Relaxed structures from a DFT study of a free-standing (101) film of 5 cation layers cut from tetragonal (P42/nmc) HfO2; indexed on a 3.6 × 3.6 × 5.2 Å cell, with 3 HCl taken up on each face per 45 Å² cell

They can include metastable forms, forms that only their symmetry keeps from distorting, and reference structures, such as a clean host or a free molecule. Many lattices were held, and may come from another functional. Learned potentials proposed many of the starting structures, and made any amorphous part.

A film (6 Cl, 6 H, 20 Hf and 40 O atoms), relaxed in r2SCAN+rVV10:
72
Lattice="7.1306 0 0 3.5653 6.2695 0 0 0 31.9" pbc="T T F"
Cl 3.247 4.271 6.989
H 2.725 3.042 7.11
Cl 5.548 1.609 7.296
Cl 1.946 1.362 7.518
H 7.211 6.118 7.989
H 0.116 0.074 8.184
O 7.514 5.971 8.896
O 0.053 0.014 9.152
O 5.318 3.599 9.471
O 8.835 3.502 9.646
Hf 5.308 1.31 9.679
Hf 3.503 4.33 10.036
Hf 1.659 1.407 10.062
Hf 7.05 4.381 10.152
O 3.582 2.03 10.456
O 6.971 2.117 10.661
O 5.517 5.799 10.886
O 8.952 5.827 10.916
O 3.659 4.252 12.019
O 7.161 4.303 12.166
O 1.752 1.68 12.309
O 5.298 1.579 12.608
Hf 5.339 5.584 12.94
Hf 8.864 5.678 12.942
Hf 7.074 2.416 13.02
Hf 3.524 2.448 13.063
O 7.153 0.155 13.544
O 3.492 0.198 13.576
O 5.338 3.772 13.895
O 9 3.787 13.871
O 3.564 2.31 15.089
O 7.144 2.31 15.051
O 5.345 5.874 15.391
O 8.894 5.914 15.353
Hf 5.346 3.632 15.939
Hf 8.927 3.628 15.906
Hf 3.546 0.449 15.998
Hf 7.127 0.445 15.962
O 7.144 4.432 16.55
O 3.564 4.472 16.51
O 1.777 1.766 16.815
O 5.33 1.767 16.85
O 3.475 0.29 18.032
O 7.133 0.304 18.006
O 8.981 3.88 18.325
O 5.32 3.921 18.357
Hf 1.818 1.629 18.841
Hf 5.398 1.659 18.88
Hf 7.174 4.667 18.959
Hf 3.569 4.763 18.961
O 7.175 2.497 19.293
O 3.59 2.397 19.593
O 8.877 6.042 19.737
O 5.247 6.095 19.882
O 3.393 4.547 21.016
O 7.083 4.518 20.984
O 5.501 1.959 21.24
O 1.759 2.046 21.445
Hf 3.683 2.669 21.84
Hf 8.989 5.965 21.751
Hf 5.404 6.014 21.866
Hf 7.165 2.766 22.222
O 3.637 0.574 22.256
O 7.154 0.478 22.432
O 5.289 4.061 22.752
O 8.525 4.373 23.004
H 5.226 4.001 23.719
H 8.827 4.226 23.911
Cl 3.396 2.714 24.385
Cl 6.925 2.468 24.606
H 2.617 1.035 24.793
Cl 5.661 6.075 24.911

A film (6 Cl, 6 H, 20 Hf and 40 O atoms), relaxed in r2SCAN+rVV10:
72
Lattice="7.1306 0 0 3.5653 6.2695 0 0 0 32" pbc="T T F"
Cl 2.14 1.512 6.994
H 7.987 3.151 7.192
H 6.446 3.249 7.277
Cl 5.373 1.41 7.406
O 7.262 3.722 7.541
H 7.334 5.901 8.014
Cl 4.081 5.418 8.072
O 7.243 5.942 8.982
O 2.131 3.231 9.308
Hf 2.017 1.069 9.424
Hf 5.426 1.171 9.844
O 5.515 3.296 9.772
Hf 7.457 3.94 9.791
O 7.363 1.731 9.942
Hf 3.751 4.131 10.134
O 3.601 1.765 10.599
O 9.244 5.535 10.606
O 5.157 5.748 10.854
O 7.568 3.882 11.78
O 5.647 1.467 12.128
O 3.55 4.024 12.165
O 1.828 1.509 12.73
Hf 9.015 5.337 12.68
Hf 3.8 2.069 12.86
Hf 5.306 5.639 12.88
O 7.27 6.215 13.059
Hf 7.219 2.394 13.165
O 5.589 3.725 13.686
O 10.614 6.244 13.67
O 8.654 3.853 14.071
O 3.937 2.032 14.846
O 6.989 2.188 15.219
O 5.542 5.919 15.215
Hf 5.353 3.521 15.742
O 8.86 5.95 15.811
Hf 7.268 0.257 15.924
Hf 8.768 3.813 16.077
O 3.612 4.389 16.188
Hf 3.554 0.55 16.258
O 1.919 1.883 16.782
O 6.929 4.423 16.786
O 4.972 2.038 17.153
O 0.254 0.215 17.929
O 3.321 0.348 18.315
O 8.987 4.096 18.331
Hf 1.687 1.677 18.835
O 5.202 4.124 18.94
Hf 5.105 2 19.14
Hf 7.165 4.702 19.12
O 7.078 2.561 19.271
Hf 3.458 5.001 19.323
O 5.359 0.047 19.836
O 3.26 2.605 19.872
O 1.341 0.187 20.22
O 7.316 4.592 21.146
O 5.304 2.306 21.402
O 3.231 4.805 21.396
Hf 8.721 6.209 21.867
O 1.544 2.339 22.06
Hf 1.45 0.13 22.209
O 3.392 0.775 22.231
Hf 3.482 2.9 22.161
Hf 6.89 3 22.577
O 6.777 0.84 22.69
O 5.231 4.399 23.021
Cl 8.394 4.92 23.928
H 5.142 4.442 23.989
O 1.645 0.348 24.46
Cl 3.534 2.661 24.599
H 2.459 0.825 24.724
H 0.918 0.918 24.809
Cl 6.766 2.558 25.006

A film (6 Cl, 6 H, 20 Hf and 40 O atoms), relaxed in r2SCAN+rVV10:
72
Lattice="7.1306 0 0 3.5653 6.2695 0 0 0 31.9" pbc="T T F"
Cl 2.158 1.502 6.989
H 8.006 3.141 7.183
H 6.465 3.238 7.265
Cl 5.391 1.399 7.395
O 7.28 3.713 7.53
H 7.344 5.886 8.001
Cl 4.095 5.411 8.064
O 7.256 5.929 8.97
O 2.145 3.217 9.304
Hf 2.033 1.058 9.418
Hf 5.443 1.157 9.831
O 5.53 3.283 9.764
Hf 7.471 3.931 9.783
O 7.38 1.721 9.942
Hf 3.765 4.12 10.124
O 3.621 1.746 10.591
O 9.258 5.525 10.596
O 5.174 5.735 10.846
O 7.572 3.892 11.773
O 5.668 1.441 12.128
O 3.544 4.002 12.146
O 1.848 1.502 12.722
Hf 9.037 5.33 12.676
Hf 3.824 2.065 12.853
Hf 5.338 5.628 12.87
Hf 7.236 2.388 13.146
O 7.296 6.215 13.08
O 5.587 3.709 13.659
O 10.649 6.202 13.668
O 8.652 3.849 14.075
O 3.905 2.075 14.844
O 6.934 2.139 15.167
O 5.582 5.872 15.216
Hf 5.388 3.52 15.728
O 8.888 5.954 15.834
Hf 0.183 0.267 15.922
Hf 8.844 3.805 16.079
Hf 3.571 0.562 16.228
O 3.665 4.415 16.232
O 1.878 1.854 16.741
O 6.988 4.327 16.787
O 4.934 2.047 17.155
O 0.198 0.302 17.94
O 3.172 0.251 18.221
O 9.074 4.019 18.324
Hf 1.728 1.657 18.853
O 5.236 4.14 18.987
Hf 5.229 2.011 19.123
Hf 7.244 4.707 19.065
O 7.149 2.608 19.285
Hf 3.497 5.047 19.275
O 5.25 0.014 19.699
O 3.355 2.454 19.88
O 1.209 0.241 20.316
O 7.287 4.671 21.114
O 2.959 4.702 21.213
O 5.458 2.078 21.381
Hf 8.72 6.171 21.771
Hf 3.538 2.913 22.02
O 1.529 2.361 22.143
O 3.451 0.805 22.235
Hf 1.615 0.051 22.324
Hf 6.861 3.134 22.525
O 5.09 4.314 22.598
O 6.787 0.631 22.929
H 6.761 0.599 23.904
Cl 8.344 4.894 23.893
O 3.466 2.775 24.169
H 2.955 2.016 24.554
H 4.32 2.871 24.653
Cl 1.871 0.299 24.814
Cl 6.342 2.678 24.911
